Relaxed structures from a DFT study of benzene adsorbed on β-Si3N4(0001) with 6.0 NH2 and 6.0 NH per nm²

They can include metastable forms and reference structures, such as a clean host or a free molecule. Learned potentials proposed many of the starting structures, and made any amorphous part.

A slab (C6H51N69Si45), relaxed in r2SCAN+rVV10 with the first 60 atoms held:
171
Lattice="13.1581 0 0 -6.5791 11.3953 0 0 0 30" pbc="T T F"
H 10.907 0.976 5
H 6.859 1.361 5
H 1.971 1.461 5
H 4.328 4.775 5
H 0.28 5.159 5
H 8.55 5.26 5
H -2.251 8.573 5
H 6.859 8.957 5
H 1.971 9.058 5
H 4.546 1.866 5.36
H -0.657 2.727 5.36
H 9.268 3.005 5.359
H -2.033 5.664 5.36
H 5.922 6.525 5.36
H 2.689 6.803 5.359
H 4.546 9.463 5.36
H -0.657 10.323 5.36
H -3.89 10.602 5.359
N 8.772 0 6.197
Si 10.487 0.212 6.197
Si 7.731 1.379 6.197
Si 1.52 2.207 6.197
N -0.203 2.392 6.197
N 4.609 2.426 6.197
N 8.752 2.779 6.197
N 2.193 3.798 6.197
Si 3.908 4.011 6.197
Si 1.152 5.177 6.197
Si 8.099 6.006 6.197
N -1.97 6.225 6.197
N 6.376 6.191 6.197
N 2.173 6.577 6.197
N -4.386 7.597 6.197
Si -2.672 7.809 6.197
Si 7.731 8.975 6.197
Si 1.52 9.804 6.197
N -0.203 9.989 6.197
N 4.609 10.023 6.197
N -4.406 10.375 6.197
N 4.386 0 7.649
N 10.985 1.02 7.649
N 1.97 1.372 7.649
N 6.782 1.406 7.649
Si 5.059 1.591 7.649
Si -1.152 2.42 7.649
Si 9.251 3.586 7.649
N -2.193 3.799 7.649
N 4.406 4.818 7.649
N 0.203 5.205 7.649
N 8.549 5.171 7.649
Si -1.52 5.389 7.649
Si 5.427 6.218 7.649
Si 2.672 7.384 7.649
N 4.386 7.597 7.649
N -2.173 8.617 7.649
N 1.97 8.969 7.649
N 6.782 9.003 7.649
Si 5.059 9.188 7.649
Si -1.152 10.017 7.649
Si -3.908 11.183 7.649
N 8.773 0 9.132
Si 10.493 0.201 9.102
Si 7.739 1.39 9.102
Si 1.506 2.208 9.102
N -0.219 2.392 9.095
N 4.618 2.412 9.096
N 8.761 2.792 9.095
N 2.193 3.798 9.131
Si 3.914 3.998 9.102
Si 1.159 5.189 9.101
Si 8.085 6.007 9.101
N -1.961 6.211 9.096
N 6.36 6.191 9.093
N 2.18 6.591 9.095
N -4.386 7.597 9.13
Si -2.665 7.797 9.102
Si 7.738 8.987 9.102
Si 1.506 9.805 9.102
N -0.219 9.989 9.095
N 4.618 10.011 9.095
N -4.398 10.389 9.095
N 4.386 -0.001 10.65
N 10.991 1.003 10.558
N 1.952 1.376 10.557
N 6.796 1.417 10.557
Si 5.077 1.586 10.557
Si -1.163 2.409 10.557
Si 9.245 3.603 10.557
N -2.193 3.799 10.65
N 4.411 4.801 10.555
N 0.216 5.219 10.557
N 8.528 5.175 10.553
Si -1.505 5.386 10.558
Si 5.415 6.208 10.553
Si 2.668 7.401 10.555
N 4.386 7.598 10.645
N -2.166 8.598 10.558
N 1.95 8.973 10.557
N 6.795 9.018 10.556
Si 5.076 9.184 10.556
Si -1.163 10.004 10.558
Si -3.912 11.198 10.558
N -0.156 2.423 11.939
N 4.566 2.451 11.939
N 8.756 2.721 11.936
N -2.018 6.246 11.943
N 6.418 6.221 11.933
N 2.181 6.523 11.938
N -0.158 10.016 11.941
N 4.562 10.048 11.938
N -4.406 10.322 11.94
Si 10.477 0.226 12.018
Si 7.725 1.362 12.02
Si 1.539 2.209 12.02
Si 3.903 4.024 12.019
Si 1.151 5.16 12.014
Si 8.111 6.007 12.018
Si -2.683 7.821 12.02
Si 7.724 8.958 12.02
Si 1.536 9.805 12.021
N 2.198 3.798 12.183
N -4.386 7.596 12.177
N 2.194 11.393 12.187
H 4.152 1.819 12.623
H 9.501 2.695 12.63
H -0.493 3.103 12.619
H -2.458 5.614 12.613
H 2.941 6.474 12.615
H 6.077 6.893 12.62
H 4.148 9.414 12.621
H -3.651 10.276 12.623
H -0.499 10.692 12.623
N 10.929 1.119 13.435
N 6.726 1.296 13.431
N 2.097 1.378 13.429
N 4.343 4.925 13.428
N 0.149 5.097 13.424
N 8.668 5.176 13.411
N -2.245 8.718 13.434
N 6.726 8.883 13.428
N 2.097 8.971 13.428
H 11.917 1.306 13.54
H -0.539 5.832 13.517
H 1.789 0.426 13.562
H 6.066 2.048 13.567
H 8.372 4.226 13.571
H 5.323 5.128 13.563
H 1.791 8.016 13.553
H -1.265 8.921 13.566
H 6.063 9.63 13.579
H 10.544 0.727 14.284
H 7.227 1.084 14.284
H 2.035 1.913 14.284
H 3.914 4.596 14.282
H 0.664 4.959 14.284
H 8.716 5.704 14.271
H -2.668 8.365 14.282
H 7.215 8.638 14.278
H 2.022 9.501 14.285
H -1.533 3.791 15.171
C -2.3 4.305 15.738
H -1.263 6.188 15.733
H 9.593 2.581 15.877
C -2.157 5.655 16.038
C 9.708 3.629 16.128
C -3.168 6.331 16.713
C 8.697 4.301 16.805
H -3.055 7.384 16.948
H 7.796 3.775 17.098
C 8.836 5.654 17.095
H 8.046 6.181 17.619

A slab (C6H51N69Si45), relaxed in r2SCAN+rVV10 with the first 60 atoms held:
171
Lattice="13.1581 0 0 -6.5791 11.3953 0 0 0 30" pbc="T T F"
H 10.907 0.976 5
H 6.859 1.361 5
H 1.971 1.461 5
H 4.328 4.775 5
H 0.28 5.159 5
H 8.55 5.26 5
H -2.251 8.573 5
H 6.859 8.957 5
H 1.971 9.058 5
H 4.546 1.866 5.36
H -0.657 2.727 5.36
H 9.268 3.005 5.359
H -2.033 5.664 5.36
H 5.922 6.525 5.36
H 2.689 6.803 5.359
H 4.546 9.463 5.36
H -0.657 10.323 5.36
H -3.89 10.602 5.359
N 8.772 0 6.197
Si 10.487 0.212 6.197
Si 7.731 1.379 6.197
Si 1.52 2.207 6.197
N -0.203 2.392 6.197
N 4.609 2.426 6.197
N 8.752 2.779 6.197
N 2.193 3.798 6.197
Si 3.908 4.011 6.197
Si 1.152 5.177 6.197
Si 8.099 6.006 6.197
N -1.97 6.225 6.197
N 6.376 6.191 6.197
N 2.173 6.577 6.197
N -4.386 7.597 6.197
Si -2.672 7.809 6.197
Si 7.731 8.975 6.197
Si 1.52 9.804 6.197
N -0.203 9.989 6.197
N 4.609 10.023 6.197
N -4.406 10.375 6.197
N 4.386 0 7.649
N 10.985 1.02 7.649
N 1.97 1.372 7.649
N 6.782 1.406 7.649
Si 5.059 1.591 7.649
Si -1.152 2.42 7.649
Si 9.251 3.586 7.649
N -2.193 3.799 7.649
N 4.406 4.818 7.649
N 0.203 5.205 7.649
N 8.549 5.171 7.649
Si -1.52 5.389 7.649
Si 5.427 6.218 7.649
Si 2.672 7.384 7.649
N 4.386 7.597 7.649
N -2.173 8.617 7.649
N 1.97 8.969 7.649
N 6.782 9.003 7.649
Si 5.059 9.188 7.649
Si -1.152 10.017 7.649
Si -3.908 11.183 7.649
N 8.772 0 9.13
Si 10.493 0.2 9.102
Si 7.738 1.391 9.101
Si 1.505 2.208 9.102
N -0.219 2.392 9.094
N 4.616 2.412 9.096
N 8.76 2.792 9.093
N 2.192 3.798 9.132
Si 3.914 3.998 9.103
Si 1.159 5.189 9.102
Si 8.084 6.007 9.102
N -1.961 6.213 9.094
N 6.359 6.189 9.096
N 2.181 6.591 9.095
N -4.386 7.597 9.131
Si -2.665 7.798 9.101
Si 7.737 8.987 9.102
Si 1.506 9.805 9.102
N -0.219 9.988 9.096
N 4.617 10.01 9.095
N -4.399 10.389 9.095
N 4.386 0 10.65
N 10.991 1.002 10.556
N 1.95 1.375 10.558
N 6.796 1.422 10.554
Si 5.077 1.587 10.558
Si -1.165 2.409 10.554
Si 9.247 3.603 10.553
N -2.193 3.8 10.644
N 4.408 4.8 10.558
N 0.216 5.221 10.557
N 8.531 5.175 10.556
Si -1.504 5.386 10.555
Si 5.414 6.206 10.557
Si 2.666 7.401 10.557
N 4.385 7.597 10.65
N -2.168 8.599 10.557
N 1.95 8.973 10.558
N 6.794 9.016 10.557
Si 5.074 9.184 10.557
Si -1.163 10.006 10.558
Si -3.911 11.198 10.556
N -0.161 2.426 11.936
N 4.556 2.451 11.937
N 8.758 2.727 11.933
N -2.02 6.248 11.939
N 6.419 6.216 11.939
N 2.174 6.524 11.94
N -0.161 10.018 11.943
N 4.563 10.05 11.939
N -4.402 10.318 11.938
Si 10.476 0.227 12.019
Si 7.727 1.367 12.019
Si 1.532 2.211 12.017
Si 3.895 4.024 12.022
Si 1.143 5.163 12.021
Si 8.113 6.004 12.02
Si -2.685 7.82 12.016
Si 7.722 8.957 12.02
Si 1.536 9.808 12.02
N 8.772 0 12.178
N 2.19 3.799 12.188
N 8.77 7.594 12.184
H 4.163 1.819 12.633
H 9.51 2.687 12.62
H -0.502 3.103 12.618
H -2.442 5.614 12.616
H 2.93 6.482 12.623
H 6.078 6.889 12.624
H 4.145 9.418 12.622
H -3.643 10.268 12.616
H -0.49 10.714 12.614
N 10.912 1.13 13.427
N 6.729 1.3 13.411
N 2.065 1.365 13.434
N 4.337 4.924 13.431
N 0.141 5.095 13.429
N 8.674 5.172 13.428
N -2.243 8.722 13.426
N 6.723 8.891 13.429
N 2.094 8.98 13.433
H 1.732 0.413 13.516
H -1.262 8.943 13.533
H 11.889 1.334 13.573
H 6.053 2.031 13.569
H 8.359 4.221 13.563
H 5.318 5.117 13.57
H -0.531 5.839 13.555
H 1.779 8.029 13.568
H 6.052 9.634 13.561
H 10.459 0.828 14.278
H 7.157 0.997 14.274
H 1.883 1.881 14.286
H 3.899 4.602 14.283
H 0.638 4.895 14.285
H 8.606 5.708 14.282
H -2.639 8.359 14.283
H 7.217 8.678 14.284
H 2.011 9.521 14.283
H -2.714 11.087 15.044
H 3.877 2.089 15.619
C 4.656 0.094 15.665
H -0.898 9.611 15.856
C 4.67 1.447 15.983
C -0.893 10.666 16.106
C 5.713 1.979 16.733
C 0.154 11.196 16.853
H 5.726 3.036 16.972
C 6.748 1.157 17.165
H 0.958 10.552 17.193
H 7.565 1.571 17.744

A slab (C6H51N69Si45), relaxed in r2SCAN+rVV10 with the first 60 atoms held:
171
Lattice="13.1581 0 0 -6.5791 11.3953 0 0 0 30" pbc="T T F"
H 10.907 0.976 5
H 6.859 1.361 5
H 1.971 1.461 5
H 4.328 4.775 5
H 0.28 5.159 5
H 8.55 5.26 5
H -2.251 8.573 5
H 6.859 8.957 5
H 1.971 9.058 5
H 4.546 1.866 5.36
H -0.657 2.727 5.36
H 9.268 3.005 5.359
H -2.033 5.664 5.36
H 5.922 6.525 5.36
H 2.689 6.803 5.359
H 4.546 9.463 5.36
H -0.657 10.323 5.36
H -3.89 10.602 5.359
N 8.772 0 6.197
Si 10.487 0.212 6.197
Si 7.731 1.379 6.197
Si 1.52 2.207 6.197
N -0.203 2.392 6.197
N 4.609 2.426 6.197
N 8.752 2.779 6.197
N 2.193 3.798 6.197
Si 3.908 4.011 6.197
Si 1.152 5.177 6.197
Si 8.099 6.006 6.197
N -1.97 6.225 6.197
N 6.376 6.191 6.197
N 2.173 6.577 6.197
N -4.386 7.597 6.197
Si -2.672 7.809 6.197
Si 7.731 8.975 6.197
Si 1.52 9.804 6.197
N -0.203 9.989 6.197
N 4.609 10.023 6.197
N -4.406 10.375 6.197
N 4.386 0 7.649
N 10.985 1.02 7.649
N 1.97 1.372 7.649
N 6.782 1.406 7.649
Si 5.059 1.591 7.649
Si -1.152 2.42 7.649
Si 9.251 3.586 7.649
N -2.193 3.799 7.649
N 4.406 4.818 7.649
N 0.203 5.205 7.649
N 8.549 5.171 7.649
Si -1.52 5.389 7.649
Si 5.427 6.218 7.649
Si 2.672 7.384 7.649
N 4.386 7.597 7.649
N -2.173 8.617 7.649
N 1.97 8.969 7.649
N 6.782 9.003 7.649
Si 5.059 9.188 7.649
Si -1.152 10.017 7.649
Si -3.908 11.183 7.649
N 8.772 0 9.131
Si 10.493 0.2 9.101
Si 7.738 1.39 9.102
Si 1.506 2.208 9.102
N -0.22 2.391 9.096
N 4.617 2.413 9.095
N 8.76 2.792 9.095
N 2.193 3.798 9.13
Si 3.914 3.998 9.102
Si 1.159 5.189 9.101
Si 8.085 6.006 9.102
N -1.963 6.211 9.095
N 6.36 6.189 9.095
N 2.182 6.59 9.093
N -4.387 7.597 9.132
Si -2.665 7.797 9.102
Si 7.738 8.987 9.102
Si 1.505 9.805 9.102
N -0.22 9.989 9.095
N 4.618 10.01 9.095
N -4.399 10.389 9.095
N 4.385 0 10.65
N 10.99 1.002 10.557
N 1.95 1.376 10.557
N 6.795 1.419 10.557
Si 5.074 1.587 10.558
Si -1.163 2.409 10.558
Si 9.247 3.601 10.557
N -2.193 3.798 10.65
N 4.411 4.8 10.556
N 0.217 5.22 10.553
N 8.531 5.174 10.558
Si -1.502 5.386 10.557
Si 5.416 6.205 10.557
Si 2.669 7.4 10.554
N 4.388 7.596 10.646
N -2.171 8.6 10.557
N 1.952 8.973 10.555
N 6.795 9.018 10.557
Si 5.075 9.182 10.555
Si -1.165 10.005 10.556
Si -3.913 11.199 10.557
N -0.161 2.421 11.944
N 4.563 2.453 11.94
N 8.755 2.722 11.939
N 6.421 6.217 11.939
N -2.02 6.251 11.936
N 2.177 6.525 11.934
N -0.16 10.014 11.939
N 4.558 10.044 11.938
N -4.405 10.322 11.94
Si 10.472 0.221 12.014
Si 7.723 1.361 12.02
Si 1.536 2.211 12.02
Si 3.895 4.025 12.02
Si 1.146 5.165 12.018
Si 8.116 6.007 12.019
Si -2.683 7.823 12.02
Si 7.723 8.96 12.02
Si 1.534 9.801 12.019
N 2.192 3.799 12.177
N 8.77 7.597 12.187
N 2.19 11.391 12.183
H 4.145 1.822 12.623
H 9.511 2.676 12.621
H -0.488 3.119 12.614
H -2.418 5.619 12.629
H 2.93 6.483 12.62
H 6.079 6.892 12.622
H 4.135 9.41 12.615
H -3.649 10.279 12.623
H -0.5 10.689 12.623
N 10.919 1.119 13.426
N 6.723 1.293 13.429
N 2.097 1.383 13.432
N 4.329 4.927 13.429
N 0.147 5.096 13.412
N 8.669 5.171 13.434
N -2.242 8.722 13.431
N 6.72 8.892 13.428
N 2.094 8.97 13.428
H 11.9 1.348 13.515
H 8.34 4.222 13.549
H 1.783 0.432 13.565
H 6.053 2.036 13.562
H 5.307 5.126 13.581
H -0.525 5.829 13.575
H 1.781 8.019 13.562
H -1.26 8.918 13.566
H 6.046 9.634 13.553
H 10.547 0.736 14.285
H 7.218 1.08 14.283
H 2.001 1.927 14.279
H 3.869 4.627 14.277
H 0.587 4.793 14.27
H 8.544 5.704 14.285
H -2.674 8.393 14.283
H 7.216 8.691 14.285
H 2.022 9.506 14.282
H 10.758 3.118 15.297
H -0.41 1.696 15.688
C -1.541 3.52 15.822
C -0.417 2.727 16.025
H -2.415 5.461 16.081
C -1.543 4.841 16.253
C 0.709 3.259 16.647
H 1.584 2.639 16.808
C -0.42 5.374 16.877
C 0.709 4.584 17.07
H -0.419 6.407 17.204
H 1.586 5 17.552

A slab (C6H51N69Si45), relaxed in r2SCAN+rVV10 with the first 60 atoms held:
171
Lattice="13.1581 0 0 -6.5791 11.3953 0 0 0 30" pbc="T T F"
H 10.907 0.976 5
H 6.859 1.361 5
H 1.971 1.461 5
H 4.328 4.775 5
H 0.28 5.159 5
H 8.55 5.26 5
H -2.251 8.573 5
H 6.859 8.957 5
H 1.971 9.058 5
H 4.546 1.866 5.36
H -0.657 2.727 5.36
H 9.268 3.005 5.359
H -2.033 5.664 5.36
H 5.922 6.525 5.36
H 2.689 6.803 5.359
H 4.546 9.463 5.36
H -0.657 10.323 5.36
H -3.89 10.602 5.359
N 8.772 0 6.197
Si 10.487 0.212 6.197
Si 7.731 1.379 6.197
Si 1.52 2.207 6.197
N -0.203 2.392 6.197
N 4.609 2.426 6.197
N 8.752 2.779 6.197
N 2.193 3.798 6.197
Si 3.908 4.011 6.197
Si 1.152 5.177 6.197
Si 8.099 6.006 6.197
N -1.97 6.225 6.197
N 6.376 6.191 6.197
N 2.173 6.577 6.197
N -4.386 7.597 6.197
Si -2.672 7.809 6.197
Si 7.731 8.975 6.197
Si 1.52 9.804 6.197
N -0.203 9.989 6.197
N 4.609 10.023 6.197
N -4.406 10.375 6.197
N 4.386 0 7.649
N 10.985 1.02 7.649
N 1.97 1.372 7.649
N 6.782 1.406 7.649
Si 5.059 1.591 7.649
Si -1.152 2.42 7.649
Si 9.251 3.586 7.649
N -2.193 3.799 7.649
N 4.406 4.818 7.649
N 0.203 5.205 7.649
N 8.549 5.171 7.649
Si -1.52 5.389 7.649
Si 5.427 6.218 7.649
Si 2.672 7.384 7.649
N 4.386 7.597 7.649
N -2.173 8.617 7.649
N 1.97 8.969 7.649
N 6.782 9.003 7.649
Si 5.059 9.188 7.649
Si -1.152 10.017 7.649
Si -3.908 11.183 7.649
N 8.772 0 9.129
Si 10.492 0.2 9.101
Si 7.738 1.39 9.101
Si 1.506 2.208 9.102
N -0.219 2.392 9.095
N 4.616 2.413 9.094
N 8.76 2.792 9.095
N 2.192 3.799 9.132
Si 3.913 3.999 9.102
Si 1.158 5.189 9.102
Si 8.085 6.007 9.101
N -1.962 6.211 9.095
N 6.36 6.19 9.095
N 2.181 6.591 9.096
N -4.386 7.597 9.131
Si -2.665 7.797 9.102
Si 7.738 8.988 9.102
Si 1.506 9.805 9.102
N -0.219 9.987 9.095
N 4.617 10.01 9.095
N -4.399 10.389 9.095
N 4.386 -0.001 10.649
N 10.988 1.004 10.554
N 1.952 1.377 10.557
N 6.793 1.418 10.552
Si 5.075 1.587 10.555
Si -1.164 2.408 10.557
Si 9.244 3.6 10.558
N 4.409 4.803 10.557
N 0.215 5.217 10.557
N 8.532 5.176 10.556
Si -1.505 5.385 10.557
Si 5.416 6.207 10.557
Si 2.667 7.4 10.557
N -2.168 8.599 10.557
N 1.954 8.973 10.556
N 6.795 9.016 10.557
Si 5.075 9.185 10.558
Si -1.162 10.005 10.557
Si -3.912 11.199 10.557
N 10.963 3.798 10.652
N 4.386 7.598 10.652
N -0.157 2.416 11.938
N 4.56 2.453 11.934
N 8.742 2.729 11.941
N 6.422 6.216 11.94
N -2.017 6.251 11.939
N 2.173 6.525 11.94
N -0.158 10.014 11.939
N 4.566 10.054 11.94
N -4.405 10.323 11.939
Si 10.474 0.23 12.017
Si 7.716 1.361 12.018
Si 1.537 2.209 12.02
Si 3.896 4.025 12.018
Si 1.143 5.162 12.02
Si 8.117 6.009 12.016
Si -2.681 7.824 12.019
Si 7.724 8.96 12.019
Si 1.537 9.807 12.018
N 8.771 0.002 12.175
N 2.192 3.799 12.186
N -4.385 7.597 12.184
H 4.155 1.82 12.623
H 9.496 2.686 12.626
H -0.503 3.084 12.627
H -2.43 5.617 12.622
H 2.928 6.483 12.624
H 6.083 6.894 12.622
H 4.147 9.423 12.624
H -3.647 10.277 12.62
H -0.49 10.703 12.615
N 10.903 1.135 13.425
N 6.706 1.267 13.413
N 2.097 1.378 13.429
N 4.34 4.923 13.429
N 0.142 5.094 13.43
N 8.679 5.178 13.428
N -2.242 8.726 13.428
N 6.723 8.89 13.428
N 2.1 8.983 13.431
H 1.786 0.426 13.561
H 11.881 1.316 13.598
H 6.051 2.02 13.561
H 8.349 4.233 13.57
H 5.322 5.12 13.559
H -0.52 5.847 13.56
H 1.783 8.034 13.572
H -1.264 8.945 13.556
H 6.054 9.635 13.558
H 10.413 0.852 14.262
H 7.198 1.048 14.269
H 2.03 1.913 14.283
H 3.912 4.59 14.282
H 0.646 4.895 14.283
H 8.614 5.726 14.275
H -2.667 8.402 14.284
H 7.224 8.689 14.283
H 2.026 9.529 14.279
H 9.53 3.271 15.776
H 7.278 4.297 15.902
C 8.687 2.692 16.137
C 7.423 3.267 16.204
H 9.851 0.919 16.488
C 8.864 1.366 16.52
C 6.336 2.517 16.642
H 5.351 2.965 16.685
C 7.777 0.614 16.955
C 6.512 1.189 17.013
H 5.663 0.602 17.342
H 1.337 10.976 17.251
